Relaxed structures: Pm-3m CsBr(100) on F-43m ZnTe(100)

2 cells of CsBr(100) on 2 of ZnTe(100), with [01-1] along [001]; the film is strained by +0.8% and +0.8% in the plane and −0.3% along its normal. The learned potential PET-MAD placed the film on the substrate, for up to three pairs of terminations. DFT then relaxed up to 6 Å on each side of the interface, with the rest of the substrate held and the rest of the film rigid, and the same atoms of each slab alone.

The interface (10 Br, 10 Cs, 12 Te and 12 Zn atoms), relaxed in r2SCAN+rVV10:
44
Lattice="4.303 4.303 0 -4.303 4.303 0 0 0 53.76" pbc="T T F"
Te 0.006 6.438 7.094
Zn -1.569 6.461 9.021
Zn 1.576 6.464 9.026
Te -2.152 4.312 10.417
Te 2.153 4.307 10.415
Zn 0 0.021 11.955
Zn 0.001 4.281 11.953
Te 0 2.151 13.467
Te 0 6.455 13.467
Zn -2.151 2.151 14.988
Zn 2.151 2.151 14.988
Te -2.151 4.303 16.509
Te 2.151 4.303 16.509
Zn 0 0 18.031
Zn 0 4.303 18.031
Te 0 2.151 19.552
Te 0 6.455 19.552
Zn 2.149 2.15 21.069
Zn 2.151 6.45 21.07
Te -2.156 4.3 22.578
Te 2.143 4.299 22.581
Zn -0.007 0.132 24.073
Zn -0.009 4.162 24.079
Br -0.004 6.451 25.437
Te -0.007 2.143 25.683
Cs -2.161 4.296 27.839
Cs 2.136 4.28 27.827
Br -0.025 6.436 29.911
Br -0.03 2.132 30.017
Cs -2.191 4.274 32.099
Cs 2.112 4.274 32.099
Br -0.039 2.122 34.228
Br -0.039 6.425 34.228
Cs -2.191 4.274 36.358
Cs 2.112 4.274 36.358
Br -0.039 2.122 38.488
Br -0.039 6.425 38.488
Cs -2.191 4.274 40.617
Cs 2.112 4.274 40.617
Br -0.043 2.125 42.624
Br -0.038 6.426 42.85
Cs -2.189 4.276 44.876
Cs 2.12 4.283 44.88
Br -0.032 2.134 46.666

The strained slab of Pm-3m CsBr(100) alone (10 Br and 10 Cs atoms), relaxed in r2SCAN+rVV10:
20
Lattice="4.303 4.303 0 -4.303 4.303 0 0 0 34.56" pbc="T T F"
Br -0.038 6.429 7.021
Cs -2.188 4.276 8.758
Cs 2.115 4.277 8.757
Br -0.038 2.124 10.772
Br -0.039 6.427 11.015
Cs -2.191 4.274 13.021
Cs 2.112 4.274 13.021
Br -0.039 2.122 15.15
Br -0.039 6.425 15.15
Cs -2.191 4.274 17.28
Cs 2.112 4.274 17.28
Br -0.039 2.122 19.41
Br -0.039 6.425 19.41
Cs -2.191 4.274 21.54
Cs 2.112 4.274 21.54
Br -0.043 2.125 23.546
Br -0.038 6.426 23.772
Cs -2.189 4.276 25.798
Cs 2.12 4.283 25.802
Br -0.032 2.134 27.588

The interface (10 Br, 10 Cs, 12 Te and 12 Zn atoms), relaxed in r2SCAN+rVV10:
44
Lattice="4.303 4.303 0 -4.303 4.303 0 0 0 51.84" pbc="T T F"
Zn -0.003 0.005 6.734
Te 0.002 2.439 6.782
Te 0.004 6.177 6.778
Zn -2.15 2.154 8.373
Zn -2.147 6.455 8.371
Te -2.165 4.304 9.909
Te 2.165 4.303 9.908
Zn 0 0 11.433
Zn 0 4.303 11.433
Te 0 2.151 12.954
Te 0 6.455 12.954
Zn -2.151 2.151 14.476
Zn 2.151 2.151 14.476
Te -2.151 4.303 15.997
Te 2.151 4.303 15.997
Zn 0 0 17.518
Zn 0 4.303 17.518
Te -0.004 2.164 19.038
Te -0.004 6.438 19.039
Zn -2.144 2.147 20.57
Zn 2.136 2.147 20.571
Te -2.418 4.284 22.134
Te 2.406 4.285 22.136
Zn -0.006 4.666 22.547
Br -0.01 6.155 24.64
Cs -2.199 4.043 26.228
Cs 2.193 4.056 26.232
Br 0.002 1.921 28.252
Br -0.002 6.205 28.49
Cs -2.153 4.056 30.49
Cs 2.15 4.056 30.49
Br -0.002 1.905 32.62
Br -0.002 6.208 32.62
Cs -2.153 4.056 34.75
Cs 2.15 4.056 34.75
Br -0.002 1.905 36.88
Br -0.002 6.208 36.88
Cs -2.153 4.056 39.009
Cs 2.15 4.056 39.009
Br -0.005 1.907 41.015
Br -0.001 6.209 41.242
Cs -2.151 4.059 43.268
Cs 2.158 4.066 43.272
Br 0.005 1.917 45.057

The interface (10 Br, 10 Cs, 12 Te and 12 Zn atoms), relaxed in r2SCAN+rVV10:
44
Lattice="4.303 4.303 0 -4.303 4.303 0 0 0 53.76" pbc="T T F"
Zn -0.003 0.005 7.308
Te 0.002 2.439 7.356
Te 0.004 6.177 7.352
Zn -2.15 2.154 8.947
Zn -2.147 6.455 8.945
Te -2.165 4.304 10.483
Te 2.165 4.303 10.482
Zn 0 0 12.007
Zn 0 4.303 12.007
Te 0 2.151 13.528
Te 0 6.455 13.528
Zn -2.151 2.151 15.05
Zn 2.151 2.151 15.05
Te -2.151 4.303 16.571
Te 2.151 4.303 16.571
Zn 0 0 18.093
Zn 0 4.303 18.093
Te -0.001 2.165 19.61
Te -0.001 6.442 19.616
Zn -2.144 2.147 21.154
Zn 2.142 2.146 21.154
Te -2.428 4.298 22.742
Te 2.427 4.297 22.74
Zn -0.001 4.412 22.93
Cs -0.012 1.795 25.866
Br -2.147 3.985 27.487
Br 2.123 3.983 27.487
Cs -0.009 6.149 29.462
Cs -0.019 1.841 29.775
Br -2.168 3.994 31.746
Br 2.135 3.994 31.746
Cs -0.017 1.843 33.876
Cs -0.017 6.146 33.876
Br -2.168 3.994 36.005
Br 2.135 3.994 36.005
Cs -0.017 1.843 38.135
Cs -0.017 6.146 38.135
Br -2.168 3.994 40.265
Br 2.135 3.994 40.265
Cs -0.012 6.143 42.267
Cs -0.01 1.84 42.535
Br -2.165 3.991 44.55
Br 2.146 3.989 44.548
Cs -0.008 6.136 46.301

The strained slab of Pm-3m CsBr(100) alone (10 Br and 10 Cs atoms), relaxed in r2SCAN+rVV10:
20
Lattice="4.303 4.303 0 -4.303 4.303 0 0 0 33.6" pbc="T T F"
Cs -0.015 1.85 6.605
Br -2.167 4.002 8.264
Br 2.134 4.003 8.264
Cs -0.019 6.154 10.252
Cs -0.019 1.85 10.553
Br -2.173 4.001 12.541
Br 2.13 4.001 12.541
Cs -0.022 1.85 14.671
Cs -0.022 6.153 14.671
Br -2.173 4.001 16.801
Br 2.13 4.001 16.801
Cs -0.022 1.85 18.931
Cs -0.022 6.153 18.931
Br -2.173 4.001 21.06
Br 2.13 4.001 21.06
Cs -0.017 6.15 23.063
Cs -0.015 1.847 23.331
Br -2.17 3.998 25.345
Br 2.141 3.996 25.343
Cs -0.013 6.144 27.096
